Relaxed structures from a DFT study of these cases:
- an O vacancy with added H near the interface of nitrided SiO2 on the polar faces of 4H-SiC
- an O vacancy near the interface of nitrided SiO2 on the polar faces of 4H-SiC

They can include metastable forms and reference structures, such as a clean host or a free molecule. Learned potentials proposed many of the starting structures, and made any amorphous part.

A periodic cell (C83H4N13O61Si122, charge +2, net moment 1 μB), relaxed in r2SCAN:
283
Lattice="11.0972 0 0 -0.4268 11.089 0 -0.4669 -0.38 26.8402" pbc="T T T"
C 7.985 0.7 0.546
C 2.027 2.055 0.715
C 3.289 7.288 0.693
C 0.212 7.946 0.685
C 10.13 2.936 0.796
C 6.344 6.514 0.755
N 5.006 1.377 0.925
C 1.218 5.056 0.866
N 8.376 8.785 0.888
N 5.407 9.566 0.867
N 2.451 10.248 0.943
N 10.544 10.969 0.898
N 7.096 3.606 0.972
N 4.194 4.283 0.974
N 9.253 5.822 1.008
Si 7.105 10.006 1.247
Si 9.73 1.134 1.303
Si 6.681 1.902 1.347
Si 5.029 7.852 1.274
Si 1.996 8.55 1.327
Si 10.048 9.287 1.288
Si 1.577 0.322 1.356
Si 3.758 2.587 1.356
Si 0.765 3.329 1.421
Si 8.779 4.134 1.424
Si 5.843 4.776 1.43
Si 2.946 5.514 1.422
Si 8.052 7.075 1.399
Si 4.14 10.757 1.355
Si -0.155 6.248 1.462
C 9.684 1.133 3.214
C 6.71 1.857 3.244
C 4.995 7.773 3.198
C 1.994 8.497 3.23
C 10.127 9.238 3.21
C 7.13 10.028 3.185
C 4.143 10.733 3.25
C 1.578 0.377 3.252
C 3.713 2.591 3.26
C 0.746 3.333 3.293
C 8.833 4.087 3.298
C 5.857 4.828 3.302
C 2.884 5.563 3.295
C -0.118 6.287 3.318
C 7.982 7.057 3.279
Si 8.839 10.486 3.836
Si 6.277 0.14 3.869
Si 3.288 0.869 3.884
Si 0.301 1.604 3.877
Si 8.408 2.353 3.881
Si 5.426 3.09 3.89
Si 2.454 3.829 3.905
Si 10.549 4.561 3.914
Si 7.558 5.328 3.912
Si 4.584 6.063 3.896
Si 1.593 6.787 3.9
Si 9.692 7.538 3.897
Si 6.7 8.297 3.85
Si 3.711 9.006 3.855
Si 0.723 9.738 3.866
C 6.276 0.139 5.781
C 3.29 0.875 5.788
C 0.301 1.608 5.779
C 8.412 2.352 5.784
C 5.432 3.095 5.789
C 2.448 3.836 5.798
C 10.55 4.57 5.803
C 7.558 5.325 5.802
C 4.58 6.065 5.793
C 1.589 6.792 5.799
C 9.689 7.538 5.793
C 6.695 8.283 5.769
C 3.711 9.005 5.773
C 0.728 9.738 5.774
C 8.837 10.481 5.754
Si 1.582 0.371 6.387
Si 9.691 1.111 6.378
Si 6.706 1.861 6.399
Si 3.727 2.602 6.399
Si 0.737 3.337 6.397
Si 8.835 4.086 6.392
Si 5.851 4.826 6.406
Si 2.876 5.565 6.404
Si -0.126 6.306 6.398
Si 7.979 7.052 6.402
Si 4.994 7.785 6.404
Si 2.008 8.515 6.41
Si 10.119 9.259 6.398
Si 7.129 9.999 6.39
Si 4.141 10.73 6.398
C 1.584 0.369 8.283
C 9.691 1.108 8.275
C 6.705 1.866 8.307
C 3.732 2.607 8.293
C 0.738 3.341 8.294
C 8.829 4.093 8.281
C 5.846 4.826 8.309
C 2.877 5.566 8.297
C -0.131 6.313 8.288
C 7.98 7.049 8.31
C 4.992 7.78 8.309
C 2.006 8.515 8.322
C 10.12 9.264 8.308
C 7.126 9.997 8.301
C 4.138 10.73 8.312
Si -0.116 -0.103 8.918
Si 7.987 0.631 8.908
Si 4.994 1.37 8.92
Si 2.034 2.083 8.881
Si 10.099 2.842 8.85
Si 7.128 3.601 8.91
Si 4.142 4.332 8.937
Si 1.164 5.1 8.884
Si 9.27 5.815 8.912
Si 6.271 6.552 8.931
Si 3.287 7.283 8.946
Si 0.294 8.026 8.942
Si 8.413 8.775 8.925
Si 5.418 9.497 8.93
Si 2.428 10.238 8.943
C 10.089 2.842 10.72
C 7.988 0.639 10.832
C 4.986 1.37 10.843
C 2.044 2.075 10.757
C 7.136 3.607 10.828
C 1.164 5.112 10.758
C 9.274 5.819 10.834
C 6.273 6.551 10.843
C 8.415 8.783 10.833
C 5.411 9.488 10.846
C -0.108 -0.094 10.851
C 4.145 4.334 10.863
C 3.276 7.277 10.867
C 0.279 8.024 10.865
C 2.42 10.235 10.871
Si 0.739 3.344 11.156
Si 9.715 1.144 11.394
Si 6.692 1.881 11.38
Si 8.868 4.089 11.377
Si 7.984 7.056 11.432
Si 7.118 9.994 11.427
Si 4.133 10.723 11.448
Si 1.593 0.402 11.501
Si 3.7 2.612 11.461
Si 5.857 4.834 11.472
Si 2.842 5.551 11.489
Si -0.115 6.287 11.489
Si 4.979 7.754 11.486
Si 1.982 8.501 11.49
Si 10.118 9.279 11.475
C 0.735 3.334 12.888
C 6.676 1.894 13.331
C 7.996 7.065 13.309
C 7.109 10.009 13.331
C 9.731 1.169 13.398
C 3.69 2.617 13.39
C 8.91 4.08 13.36
C 5.902 4.839 13.403
C 2.822 5.514 13.439
C 4.961 7.727 13.426
C 1.962 8.496 13.384
C 10.108 9.32 13.393
C 4.136 10.718 13.361
C 1.589 0.424 13.508
C -0.128 6.262 13.459
Si 8.414 2.38 13.588
Si 6.258 0.146 13.863
Si 0.388 1.859 13.931
Si 2.216 3.755 13.901
Si -0.349 4.402 13.919
Si 7.648 5.351 13.937
Si 3.672 8.982 13.943
Si 3.327 0.892 14.009
Si 5.4 3.158 14.004
Si 9.677 7.589 13.973
Si 6.688 8.257 13.954
Si 8.793 10.531 13.954
Si 4.542 5.969 14.068
Si 1.568 6.749 14.108
Si 0.713 9.75 14.09
C 0.744 3.315 15.219
H 6.707 8.327 15.45
O 7.978 5.433 15.545
O 3.64 0.95 15.646
H 6.997 1.317 15.648
O 3.489 8.978 15.57
O 8.532 10.704 15.59
N 6.37 0.5 15.686
O 4.549 5.663 15.707
N 9.493 7.788 15.681
N 5.413 3.096 15.776
N 0.727 9.447 15.837
N 1.644 6.822 15.885
H 0.735 3.296 16.308
Si 2.135 8.467 16.328
Si 4.977 1.518 16.357
Si 8.997 6.326 16.451
Si 7.252 10.616 16.613
O 10.374 5.461 16.707
Si -0.627 8.783 16.719
Si 5.017 4.511 16.771
Si 0.624 6.274 17.208
O 6.134 5.179 17.729
O 0.031 7.704 17.741
O 7.816 0.631 17.782
O 3.919 3.909 17.837
O 8.218 6.781 17.757
O 9.687 9.68 17.833
O 2.593 8.48 17.85
O 4.881 1.502 17.954
O 1.174 5.664 18.619
Si 6.892 6.346 18.565
O 5.981 7.673 18.741
O 0.336 0.579 18.782
Si 3.983 2.6 18.818
O 2.508 1.995 19.013
Si 10.028 10.451 19.235
Si 7.621 0.351 19.39
Si 2.479 8.853 19.413
O 6.034 10.301 19.483
O 2.142 10.435 19.464
Si 1.73 0.725 19.609
O 9.052 -0.201 19.841
Si 5.538 8.778 19.849
O 7.463 5.775 19.945
O 3.948 8.708 20.046
O 7.438 1.773 20.11
O 10.154 6.21 20.124
Si 0.694 6.364 20.057
O 1.428 7.83 20.104
O 4.65 2.829 20.247
O -0.358 9.771 20.552
Si 8.827 5.522 20.791
O 8.957 3.896 20.914
O 1.348 0.866 21.185
O 6.215 8.352 21.238
Si 7.941 2.712 21.365
O 1.21 5.633 21.402
Si 5.146 2.62 21.779
Si 0.195 10.639 21.845
O 6.57 3.382 21.924
O 7.56 10.398 22.149
O 5.457 1.07 22.157
O 8.573 6.185 22.227
O 8.661 1.795 22.485
Si 6.592 9.177 22.568
O 10.496 -0.04 22.785
O 3.994 3.117 22.771
O 1.274 9.892 22.789
Si 8.949 0.284 23.004
Si 1.304 5.773 23.012
O 5.291 9.805 23.278
O 2.353 6.921 23.444
Si 5.272 0.241 23.543
Si 7.734 6.615 23.523
O 7.349 8.174 23.536
O 1.84 4.366 23.566
O 6.402 5.705 23.664
O -0.096 6.119 23.729
O 3.705 0.24 23.845
Si 3.192 3.657 24.061
Si 2.04 10.354 24.153
O 8.586 -0.018 24.566
O 4.597 7.314 24.695
O 6.124 0.878 24.785
O 4.209 4.674 24.796
Si 5.304 5.858 24.832
O 8.642 6.504 24.831
Si 3.001 7.525 24.789
O 2.592 9.063 24.926
O 1.505 0.119 25.121
O 2.656 2.523 25.081
Si 10.139 6.037 25.099
O -0.053 2.139 25.202
O 8.276 2.353 25.337
Si 7.59 0.861 25.512
O 10.002 4.454 25.462
Si 1.424 1.641 25.678
Si 9.74 2.898 25.814
O 2.53 6.703 26.117
O -0.277 7.137 26.118
O 6.143 5.863 26.208
H 0.796 4.68 26.616

A periodic cell (C83H4N13O61Si122, charge +2, net moment 1 μB), relaxed in r2SCAN:
283
Lattice="11.0972 0 0 -0.4268 11.089 0 -0.4669 -0.38 26.8402" pbc="T T T"
C 7.988 0.697 0.543
C 2.029 2.052 0.712
C 3.291 7.284 0.688
C 0.214 7.942 0.679
C 10.133 2.932 0.792
C 6.345 6.511 0.751
N 5.008 1.374 0.921
C 1.22 5.052 0.863
N 8.378 8.782 0.883
N 5.409 9.563 0.863
N 2.453 10.245 0.939
N 10.546 10.966 0.895
N 7.098 3.603 0.967
N 4.196 4.28 0.97
N 9.255 5.819 1.003
Si 7.106 10.004 1.243
Si 9.732 1.13 1.3
Si 6.683 1.899 1.343
Si 5.031 7.849 1.269
Si 1.998 8.546 1.322
Si 10.05 9.284 1.283
Si 1.579 0.319 1.353
Si 3.759 2.584 1.352
Si 0.767 3.326 1.418
Si 8.781 4.131 1.42
Si 5.846 4.773 1.426
Si 2.949 5.51 1.418
Si 8.054 7.072 1.393
Si 4.142 10.754 1.351
Si -0.153 6.245 1.458
C 1.58 0.375 3.248
C 9.686 1.13 3.211
C 6.712 1.854 3.24
C 4.997 7.77 3.193
C 1.996 8.494 3.225
C 10.129 9.236 3.205
C 7.132 10.026 3.181
C 4.145 10.731 3.245
C 3.715 2.589 3.256
C 0.748 3.33 3.29
C 8.835 4.085 3.294
C 5.859 4.825 3.298
C 2.885 5.561 3.291
C -0.116 6.284 3.314
C 7.984 7.054 3.274
Si 6.702 8.295 3.845
Si 3.713 9.003 3.849
Si 8.841 10.484 3.832
Si 6.279 0.138 3.864
Si 3.289 0.867 3.879
Si 0.302 1.602 3.874
Si 8.41 2.35 3.877
Si 5.428 3.087 3.887
Si 2.456 3.826 3.902
Si 10.55 4.558 3.911
Si 7.56 5.325 3.908
Si 4.586 6.061 3.892
Si 1.595 6.784 3.895
Si 9.694 7.536 3.892
Si 0.725 9.736 3.861
C 8.839 10.48 5.75
C 6.278 0.137 5.776
C 3.291 0.873 5.783
C 0.302 1.607 5.776
C 8.414 2.35 5.78
C 5.433 3.092 5.785
C 2.449 3.834 5.795
C 10.551 4.568 5.799
C 7.56 5.323 5.798
C 4.582 6.062 5.788
C 1.591 6.79 5.794
C 9.692 7.537 5.788
C 6.697 8.282 5.764
C 3.713 9.004 5.767
C 0.73 9.736 5.769
Si 1.583 0.371 6.383
Si 9.692 1.11 6.377
Si 6.709 1.86 6.397
Si 3.728 2.6 6.395
Si 0.738 3.335 6.395
Si 8.836 4.083 6.39
Si 5.853 4.823 6.401
Si 2.877 5.563 6.399
Si -0.124 6.304 6.393
Si 7.981 7.049 6.395
Si 4.996 7.784 6.395
Si 2.01 8.513 6.404
Si 10.121 9.258 6.392
Si 7.131 9.999 6.383
Si 4.142 10.729 6.391
C 1.585 0.369 8.278
C 9.692 1.108 8.272
C 6.707 1.865 8.304
C 3.732 2.606 8.287
C 0.737 3.34 8.291
C 8.831 4.091 8.277
C 5.848 4.823 8.304
C 2.879 5.565 8.293
C -0.129 6.312 8.283
C 7.983 7.047 8.304
C 4.993 7.78 8.304
C 2.008 8.514 8.318
C 10.123 9.264 8.302
C 7.13 9.999 8.296
C 4.139 10.73 8.304
Si -0.115 -0.1 8.921
Si 7.991 0.636 8.909
Si 4.995 1.371 8.918
Si 2.034 2.083 8.878
Si 10.097 2.841 8.857
Si 7.133 3.598 8.915
Si 4.144 4.329 8.932
Si 1.165 5.097 8.882
Si 9.273 5.808 8.906
Si 6.273 6.547 8.914
Si 3.287 7.282 8.935
Si 0.295 8.025 8.936
Si 8.419 8.775 8.91
Si 5.419 9.501 8.913
Si 2.429 10.239 8.937
C 10.086 2.841 10.721
C -0.11 -0.089 10.845
C 7.992 0.647 10.835
C 4.989 1.372 10.829
C 2.042 2.076 10.752
C 7.139 3.608 10.825
C 1.165 5.113 10.756
C 9.28 5.807 10.826
C 6.276 6.549 10.833
C 8.42 8.783 10.824
C 5.415 9.493 10.838
C 4.145 4.334 10.857
C 3.275 7.276 10.87
C 0.282 8.024 10.859
C 2.421 10.235 10.866
Si 0.732 3.342 11.155
Si 9.715 1.155 11.438
Si 6.694 1.889 11.409
Si 8.867 4.072 11.42
Si 8.001 7.043 11.38
Si 4.981 7.757 11.432
Si 7.129 10.01 11.384
Si 4.131 10.735 11.439
Si 1.589 0.404 11.496
Si 3.699 2.607 11.454
Si 5.859 4.823 11.465
Si 2.842 5.542 11.489
Si -0.114 6.286 11.485
Si 1.981 8.506 11.487
Si 10.128 9.288 11.466
C 0.728 3.337 12.886
C 6.664 1.896 13.294
C 8.905 4.077 13.345
C 8.006 7.057 13.298
C 9.727 1.174 13.374
C 3.681 2.62 13.382
C 5.9 4.837 13.395
C 2.823 5.515 13.439
C 1.968 8.495 13.381
C 10.114 9.319 13.385
C 7.114 10.015 13.35
C 4.135 10.718 13.354
C 1.591 0.424 13.505
C -0.13 6.267 13.454
C 4.968 7.73 13.463
Si 6.697 8.258 13.632
Si 6.245 0.184 13.852
Si 0.367 1.853 13.923
Si 8.398 2.382 13.901
Si 2.204 3.75 13.902
Si -0.373 4.399 13.911
Si 7.652 5.321 13.931
Si 3.662 9.004 13.948
Si 3.326 0.899 14.004
Si 5.402 3.141 13.985
Si 9.692 7.599 13.973
Si 8.831 10.559 13.953
Si 4.544 5.942 14.076
Si 1.566 6.746 14.104
Si 0.718 9.755 14.086
C 0.731 3.314 15.215
O 7.938 5.472 15.54
O 3.665 0.943 15.636
H 7.045 1.371 15.582
O 3.483 8.97 15.572
O 8.547 10.688 15.584
N 6.404 0.541 15.667
O 4.55 5.673 15.714
N 9.459 7.804 15.677
N 5.398 3.109 15.761
N 0.721 9.44 15.833
N 1.634 6.815 15.879
Si 4.998 1.531 16.345
H 0.722 3.292 16.304
Si 2.125 8.456 16.329
Si 8.973 6.336 16.45
Si 7.244 10.672 16.56
O 10.35 5.469 16.693
Si 10.458 8.789 16.716
Si 5.013 4.505 16.769
H 6.751 9.312 16.796
Si 0.608 6.267 17.198
O 6.13 5.168 17.731
O 0.02 7.701 17.728
O 7.812 0.579 17.797
O 3.917 3.904 17.837
O 8.197 6.791 17.758
O 2.593 8.456 17.848
O 9.683 9.68 17.836
O 4.897 1.504 17.943
O 1.156 5.654 18.607
Si 6.882 6.331 18.574
O 0.324 0.581 18.789
Si 3.986 2.589 18.809
O 5.958 7.649 18.762
O 2.512 1.978 18.997
Si 10.024 10.447 19.24
Si 7.615 0.321 19.401
Si 2.467 8.839 19.409
O 2.128 10.42 19.44
O 6.025 10.276 19.503
Si 1.727 0.716 19.602
O 9.048 -0.221 19.858
O 7.461 5.756 19.946
Si 5.521 8.758 19.869
O 7.431 1.75 20.108
O 10.146 6.194 20.121
Si 0.685 6.349 20.05
O 1.413 7.817 20.096
O 3.93 8.698 20.058
O 4.644 2.813 20.243
O -0.353 9.765 20.551
Si 8.824 5.502 20.792
O 8.955 3.877 20.912
O 1.361 0.854 21.181
O 6.195 8.33 21.258
Si 7.935 2.693 21.36
O 1.207 5.621 21.395
Si 5.142 2.606 21.775
Si 0.199 10.633 21.843
O 6.566 3.369 21.916
O 5.454 1.057 22.156
O 8.572 6.167 22.228
O 7.561 10.374 22.155
O 8.652 1.777 22.483
Si 6.588 9.16 22.581
O 10.498 -0.043 22.78
O 3.993 3.106 22.768
O 1.275 9.884 22.789
Si 8.948 0.269 23.002
Si 1.303 5.763 23.006
O 5.293 9.797 23.293
O 2.352 6.911 23.437
Si 5.272 0.234 23.547
Si 7.734 6.597 23.525
O 7.348 8.156 23.544
O 1.839 4.356 23.56
O 6.402 5.687 23.663
O -0.096 6.112 23.723
O 3.706 0.232 23.85
Si 3.19 3.647 24.056
Si 2.041 10.345 24.154
O 8.587 -0.027 24.566
O 4.598 7.303 24.685
O 6.125 0.878 24.785
O 4.207 4.664 24.793
Si 5.302 5.847 24.828
O 8.643 6.486 24.832
Si 3.001 7.514 24.782
O 2.593 9.052 24.924
O 1.505 0.109 25.123
O 2.655 2.514 25.077
Si 10.143 6.028 25.095
O -0.053 2.128 25.199
O 8.28 2.348 25.333
Si 7.593 0.857 25.51
O 10.011 4.445 25.46
Si 1.425 1.632 25.676
Si 9.743 2.891 25.811
O 2.533 6.694 26.113
O -0.275 7.132 26.113
O 6.141 5.857 26.204
H 0.8 4.676 26.613

A periodic cell (C83H4N13O61Si122, charge +3), relaxed in r2SCAN:
283
Lattice="11.0972 0 0 -0.4268 11.089 0 -0.4669 -0.38 26.8402" pbc="T T T"
C 7.987 0.699 0.541
C 2.028 2.053 0.71
C 6.347 6.513 0.748
C 3.291 7.286 0.685
C 0.215 7.945 0.677
C 10.132 2.934 0.789
N 5.008 1.376 0.92
C 1.221 5.054 0.86
N 8.378 8.785 0.882
N 5.409 9.565 0.861
N 2.453 10.248 0.938
N 10.546 10.969 0.893
N 7.099 3.605 0.966
N 4.197 4.282 0.969
N 9.256 5.821 1.003
Si 7.107 10.006 1.236
Si 1.579 0.321 1.347
Si 9.732 1.133 1.294
Si 6.684 1.9 1.337
Si 3.759 2.586 1.346
Si 5.032 7.851 1.262
Si 1.998 8.548 1.316
Si 10.051 9.286 1.276
Si 4.142 10.757 1.345
Si 0.767 3.327 1.412
Si 8.782 4.133 1.414
Si 5.846 4.775 1.42
Si 2.949 5.513 1.412
Si 8.055 7.074 1.388
Si -0.152 6.247 1.452
C 1.581 0.377 3.246
C 9.687 1.132 3.209
C 6.713 1.856 3.238
C 4.998 7.773 3.191
C 1.997 8.496 3.224
C 10.13 9.238 3.203
C 7.133 10.027 3.179
C 4.145 10.733 3.244
C 3.716 2.591 3.254
C 0.749 3.332 3.288
C 8.836 4.087 3.292
C 5.86 4.827 3.296
C 2.886 5.563 3.289
C -0.115 6.286 3.312
C 7.985 7.056 3.273
Si 6.703 8.297 3.837
Si 3.714 9.005 3.843
Si 8.842 10.486 3.825
Si 6.28 0.139 3.857
Si 3.29 0.869 3.873
Si 0.304 1.604 3.867
Si 8.411 2.352 3.87
Si 5.429 3.089 3.88
Si 2.457 3.829 3.895
Si 10.552 4.56 3.904
Si 7.561 5.328 3.901
Si 4.587 6.063 3.885
Si 1.596 6.786 3.889
Si 9.695 7.538 3.885
Si 0.726 9.737 3.855
C 8.841 10.481 5.748
C 6.279 0.139 5.775
C 3.293 0.875 5.782
C 0.304 1.609 5.775
C 8.416 2.352 5.779
C 5.434 3.095 5.783
C 2.451 3.836 5.794
C 10.553 4.57 5.798
C 7.561 5.325 5.796
C 4.583 6.065 5.787
C 1.592 6.793 5.793
C 9.693 7.538 5.787
C 6.698 8.284 5.763
C 3.714 9.006 5.767
C 0.732 9.738 5.768
Si 1.585 0.372 6.375
Si 9.694 1.112 6.366
Si 6.709 1.861 6.386
Si 3.73 2.602 6.388
Si 0.741 3.338 6.386
Si 8.838 4.086 6.379
Si 5.854 4.826 6.391
Si 2.879 5.566 6.392
Si -0.122 6.306 6.385
Si 7.983 7.052 6.386
Si 4.997 7.786 6.388
Si 2.012 8.515 6.397
Si 10.123 9.26 6.384
Si 7.133 10 6.374
Si 4.143 10.732 6.384
C 1.588 0.371 8.278
C 9.695 1.11 8.271
C 6.708 1.867 8.303
C 3.735 2.608 8.289
C 0.742 3.343 8.29
C 8.833 4.093 8.276
C 5.849 4.826 8.303
C 2.881 5.567 8.293
C -0.126 6.314 8.283
C 7.984 7.05 8.304
C 4.995 7.782 8.304
C 2.01 8.516 8.319
C 10.125 9.265 8.301
C 7.131 9.999 8.295
C 4.141 10.733 8.307
Si 10.103 2.845 8.84
Si -0.111 -0.101 8.906
Si 7.992 0.635 8.891
Si 4.996 1.372 8.909
Si 2.037 2.085 8.873
Si 7.132 3.602 8.898
Si 4.145 4.332 8.926
Si 1.168 5.101 8.876
Si 9.276 5.813 8.892
Si 6.274 6.549 8.908
Si 3.289 7.284 8.93
Si 0.298 8.027 8.931
Si 8.421 8.777 8.903
Si 5.42 9.501 8.907
Si 2.43 10.24 8.933
C 10.093 2.845 10.715
C -0.103 -0.092 10.845
C 7.994 0.646 10.831
C 4.989 1.372 10.839
C 2.046 2.077 10.753
C 7.139 3.61 10.823
C 1.168 5.117 10.756
C 9.284 5.815 10.828
C 6.277 6.55 10.833
C 8.422 8.785 10.825
C 5.416 9.494 10.839
C 4.147 4.336 10.858
C 3.276 7.279 10.872
C 0.284 8.027 10.862
C 2.423 10.237 10.868
Si 0.743 3.347 11.152
Si 9.725 1.148 11.386
Si 6.691 1.886 11.372
Si 8.871 4.086 11.37
Si 7.998 7.048 11.377
Si 4.981 7.758 11.429
Si 7.127 10.004 11.379
Si 4.131 10.731 11.44
Si 1.596 0.407 11.495
Si 3.7 2.614 11.455
Si 5.856 4.829 11.463
Si 2.845 5.547 11.487
Si -0.106 6.29 11.486
Si 1.982 8.509 11.488
Si 10.129 9.284 11.466
C 0.735 3.341 12.885
C 6.679 1.894 13.325
C 8.008 7.056 13.298
C 9.734 1.173 13.387
C 3.69 2.621 13.387
C 8.91 4.084 13.36
C 5.9 4.837 13.398
C 2.824 5.519 13.44
C 1.967 8.499 13.383
C 10.112 9.324 13.388
C 7.112 10.01 13.351
C 4.136 10.722 13.358
C 1.589 0.427 13.505
C -0.13 6.268 13.46
C 4.967 7.73 13.47
Si 8.417 2.382 13.585
Si 6.693 8.252 13.636
Si 6.244 0.162 13.869
Si 0.392 1.865 13.93
Si 2.215 3.758 13.902
Si -0.347 4.406 13.924
Si 7.638 5.334 13.936
Si 3.323 0.9 14.008
Si 5.396 3.155 14.006
Si 9.693 7.601 13.98
Si 3.66 9.004 13.955
Si 8.819 10.543 13.96
Si 4.54 5.945 14.084
Si 1.569 6.752 14.114
Si 0.718 9.755 14.093
C 0.745 3.319 15.22
O 7.957 5.458 15.536
O 3.641 0.947 15.642
H 6.974 1.358 15.633
O 3.482 8.979 15.577
O 8.53 10.731 15.58
N 6.378 0.519 15.682
O 4.548 5.658 15.715
N 9.451 7.811 15.678
N 5.41 3.096 15.774
N 0.718 9.443 15.834
N 1.638 6.822 15.884
H 0.738 3.296 16.309
Si 2.125 8.464 16.34
Si 4.967 1.524 16.366
Si 8.978 6.339 16.456
Si 7.246 10.66 16.585
O 10.358 5.474 16.685
Si 10.456 8.793 16.721
Si 5.012 4.503 16.786
H 6.773 9.291 16.803
Si 0.613 6.272 17.208
O 6.135 5.168 17.731
O 0.015 7.704 17.728
O 7.798 0.59 17.8
O 3.912 3.897 17.838
O 8.192 6.791 17.755
O 9.67 9.689 17.826
O 2.588 8.467 17.856
O 4.876 1.497 17.958
O 1.16 5.658 18.611
Si 6.881 6.333 18.584
O 0.323 0.577 18.783
Si 3.974 2.592 18.831
O 5.956 7.65 18.761
O 2.5 1.986 19.011
Si 10.02 10.447 19.241
Si 7.607 0.325 19.415
Si 2.464 8.846 19.422
O 2.129 10.427 19.45
O 6.019 10.276 19.493
Si 1.718 0.718 19.613
O 9.041 -0.225 19.85
O 7.465 5.755 19.948
Si 5.518 8.759 19.874
O 7.431 1.756 20.113
O 10.148 6.192 20.118
Si 0.686 6.349 20.061
O 1.409 7.819 20.097
O 3.928 8.697 20.061
O 4.649 2.823 20.25
O -0.358 9.761 20.546
Si 8.828 5.503 20.799
O 8.958 3.879 20.915
O 1.342 0.854 21.187
O 6.198 8.332 21.257
Si 7.939 2.697 21.37
O 1.211 5.619 21.4
Si 5.146 2.611 21.786
Si 0.191 10.625 21.848
O 6.57 3.373 21.925
O 7.548 10.385 22.149
O 5.455 1.06 22.157
O 8.575 6.175 22.229
O 8.661 1.778 22.485
Si 6.584 9.165 22.583
O 10.489 -0.062 22.783
O 3.992 3.111 22.772
O 1.274 9.88 22.786
Si 8.943 0.267 23.004
Si 1.306 5.765 23.012
O 5.286 9.797 23.292
O 2.357 6.913 23.436
Si 5.267 0.235 23.547
Si 7.735 6.605 23.527
O 7.352 8.165 23.544
O 1.839 4.359 23.568
O 6.402 5.696 23.66
O -0.095 6.117 23.722
O 3.7 0.235 23.843
Si 3.191 3.65 24.062
Si 2.039 10.345 24.152
O 8.579 -0.03 24.565
O 4.6 7.307 24.692
O 6.119 0.878 24.786
O 4.21 4.667 24.797
Si 5.304 5.85 24.827
O 8.643 6.492 24.833
Si 3.003 7.518 24.782
O 2.593 9.055 24.925
O 1.502 0.11 25.12
O 2.658 2.515 25.081
Si 10.143 6.031 25.093
O -0.054 2.13 25.196
O 8.278 2.348 25.332
Si 7.588 0.859 25.506
O 10.01 4.449 25.459
Si 1.424 1.633 25.671
Si 9.742 2.893 25.805
O 2.531 6.696 26.111
O -0.273 7.133 26.112
O 6.146 5.857 26.203
H 0.799 4.678 26.61
